Relaxed structures from a DFT study of a free-standing (100) film of 4 cation layers cut from polar orthorhombic (Pca21) HfO2; polar axis c, bare

They can include metastable forms, forms that only their symmetry keeps from distorting, and reference structures, such as a clean host or a free molecule. Many lattices were held, and may come from another functional. Learned potentials proposed many of the starting structures, and made any amorphous part.

A film (8 Hf and 16 O atoms), relaxed in r2SCAN+rVV10:
24
Lattice="5.0147 0 0 0 5.0381 0 0 0 24" pbc="T T F"
O 2.481 2.504 7.008
O 0.025 0.145 7.147
Hf 1.286 3.794 7.918
Hf 3.733 1.326 8.09
O 4.822 2.857 8.817
O 2.437 5.034 8.989
O 2.41 2.529 9.624
O 4.806 0.398 9.856
Hf 3.705 3.826 10.51
Hf 1.29 1.318 10.823
O 0.24 2.976 11.468
O 2.615 0.017 11.73
O 2.615 2.536 12.27
O 0.239 0.457 12.532
Hf 1.291 3.838 13.176
Hf 3.706 1.309 13.49
O 4.807 2.918 14.144
O 2.41 0.012 14.376
O 2.437 2.516 15.01
O 4.823 0.34 15.183
Hf 3.734 3.847 15.91
Hf 1.286 1.276 16.081
O 0.027 2.667 16.852
O 2.482 5.026 16.992

A film (8 Hf and 16 O atoms), relaxed in r2SCAN+rVV10:
24
Lattice="5.0147 0 0 0 5.0381 0 0 0 24.1" pbc="T T F"
O 0.015 0.285 6.983
O 2.458 2.539 6.984
Hf 1.237 3.932 7.722
Hf 3.744 1.412 8.047
O 4.902 2.944 8.745
O 2.588 4.917 8.745
O 4.915 0.454 9.754
O 2.576 2.368 9.756
Hf 3.745 3.931 10.363
Hf 1.238 1.412 10.934
O 0.089 3.009 11.533
O 2.387 4.854 11.533
O 0.089 0.49 12.567
O 2.387 2.334 12.567
Hf 1.238 3.931 13.166
Hf 3.745 1.412 13.737
O 4.916 2.974 14.346
O 2.576 4.888 14.345
O 4.902 0.426 15.355
O 2.589 2.399 15.356
Hf 3.745 3.932 16.053
Hf 1.238 1.413 16.378
O 2.46 0.021 17.117
O 0.016 2.805 17.117

A film (8 Hf and 16 O atoms), relaxed in r2SCAN+rVV10 with its symmetry held:
24
Lattice="5.0147 0 0 0 5.0381 0 0 0 23.9" pbc="T T F"
O 2.852 4.784 7.008
O 0.389 0.714 7.368
Hf 1.275 4.141 7.966
Hf 3.697 1.123 8.249
O 4.588 3.056 8.6
O 2.277 2.462 9.311
O 2.244 5.009 9.477
O 4.653 0.474 9.948
Hf 3.649 3.668 10.417
Hf 1.352 1.259 10.858
O 0.371 3.081 11.306
O 2.742 4.973 11.939
O 2.742 2.454 11.961
O 0.371 0.562 12.594
Hf 1.352 3.778 13.042
Hf 3.649 1.149 13.483
O 4.653 2.993 13.952
O 2.244 2.49 14.423
O 2.277 4.981 14.589
O 4.588 0.537 15.3
Hf 3.697 3.642 15.651
Hf 1.275 1.622 15.934
O 0.389 3.233 16.532
O 2.852 2.265 16.892
